Relaxed surfaces of HfTa3C4 (Pm-3m)

Miller indices refer to the conventional cell with roughly a = 4.5 Å. A slab's termination, or an adsorbate's site, needn't be the most stable one. Unless it was free, the lattice is the bulk crystal's, which may come from another functional.

A (100) slab (8 C, 2 Hf and 6 Ta atoms), relaxed in RPBE with the first 8 atoms held:
16
Lattice="4.5343 0 0 0 4.5343 0 0 0 21.8015" pbc="T T F"
C 2.267 0 6.227
C 0 2.267 6.227
Hf 0 0 6.295
Ta 2.267 2.267 6.414
C 0 0 8.517
Ta 2.267 0 8.517
Ta 0 2.267 8.517
C 2.267 2.267 8.517
Hf 0 0 10.736
Ta 2.267 2.267 10.701
C 2.267 0 10.816
C 0 2.267 10.816
Ta 2.267 0 12.894
Ta 0 2.267 12.894
C 0 0 13.117
C 2.267 2.267 13.063

A (100) slab with O added as an adsorbate (16 C, 4 Hf, 1 O and 12 Ta atoms), relaxed in RPBE with the first 16 atoms held:
33
Lattice="4.5343 4.5343 0 -4.5343 4.5343 0 0 0 21.8015" pbc="T T F"
C 0 0 6.16
C -2.267 2.267 6.227
C 2.267 2.267 6.227
C 0 4.534 6.16
Ta 0 2.267 6.402
Ta -2.267 4.534 6.402
Ta 2.267 4.534 6.402
Ta 0 6.801 6.402
Hf 0 0 8.517
Ta -2.267 2.267 8.517
C 0 2.267 8.517
Ta 2.267 2.267 8.517
C -2.267 4.534 8.517
Hf 0 4.534 8.517
C 2.267 4.534 8.517
C 0 6.801 8.517
Ta 0.063 2.267 10.74
Ta 2.267 4.471 10.74
Ta -2.267 4.598 10.74
Ta -0.063 6.801 10.74
C 0 0 10.807
C -2.267 2.267 10.793
C 2.267 2.267 10.808
C 0 4.534 10.807
Ta -2.267 2.267 12.858
Hf 0 0 13.021
C -0.031 2.267 13.035
C -2.267 4.503 13.035
Hf 0 4.534 13.021
C 2.267 4.565 13.035
C 0.031 6.801 13.035
Ta 2.267 2.267 13.463
O 2.267 2.267 15.216

A (100) slab with O added as an adsorbate (16 C, 4 Hf, 1 O and 12 Ta atoms), relaxed in RPBE with the first 16 atoms held:
33
Lattice="4.5343 4.5343 0 -4.5343 4.5343 0 0 0 21.8015" pbc="T T F"
C 0 2.267 6.227
C -2.267 4.534 6.227
C 2.267 4.534 6.227
C 0 6.801 6.227
Hf 0 0 6.295
Hf 0 4.534 6.295
Ta -2.267 2.267 6.414
Ta 2.267 2.267 6.414
C 0 0 8.517
C -2.267 2.267 8.517
Ta 0 2.267 8.517
C 2.267 2.267 8.517
Ta -2.267 4.534 8.517
C 0 4.534 8.517
Ta 2.267 4.534 8.517
Ta 0 6.801 8.517
Ta -2.206 2.267 10.717
Ta 2.206 2.267 10.717
Hf 0 0.029 10.753
C 0 2.267 10.778
C -2.267 4.534 10.824
Hf 0 4.505 10.753
C 2.267 4.534 10.824
C 0 6.801 10.812
Ta -2.267 4.534 12.921
Ta 2.267 4.534 12.921
Ta 0 6.801 12.894
C 0 4.576 13.114
C -2.251 6.801 13.062
C 2.251 6.801 13.062
C 0 9.027 13.114
Ta 0 2.267 13.498
O 0 2.267 15.243

A (100) slab (16 C, 4 Hf and 12 Ta atoms), relaxed in RPBE with the first 16 atoms held:
32
Lattice="4.5343 4.5343 0 -4.5343 4.5343 0 0 0 21.8015" pbc="T T F"
C 0 2.267 6.227
C -2.267 4.534 6.227
C 2.267 4.534 6.227
C 0 6.801 6.227
Hf 0 0 6.295
Hf 0 4.534 6.295
Ta -2.267 2.267 6.414
Ta 2.267 2.267 6.414
C 0 0 8.517
C -2.267 2.267 8.517
Ta 0 2.267 8.517
C 2.267 2.267 8.517
Ta -2.267 4.534 8.517
C 0 4.534 8.517
Ta 2.267 4.534 8.517
Ta 0 6.801 8.517
Hf 0 0 10.736
Ta -2.267 2.267 10.699
Ta 2.267 2.267 10.699
Hf 0 4.534 10.736
C 0 2.267 10.819
C -2.267 4.534 10.82
C 2.267 4.534 10.82
C 0 6.801 10.819
Ta 0 2.267 12.897
Ta -2.267 4.534 12.897
Ta 2.267 4.534 12.897
Ta 0 6.801 12.897
C 0 0 13.115
C -2.267 2.267 13.069
C 2.267 2.267 13.069
C 0 4.534 13.115
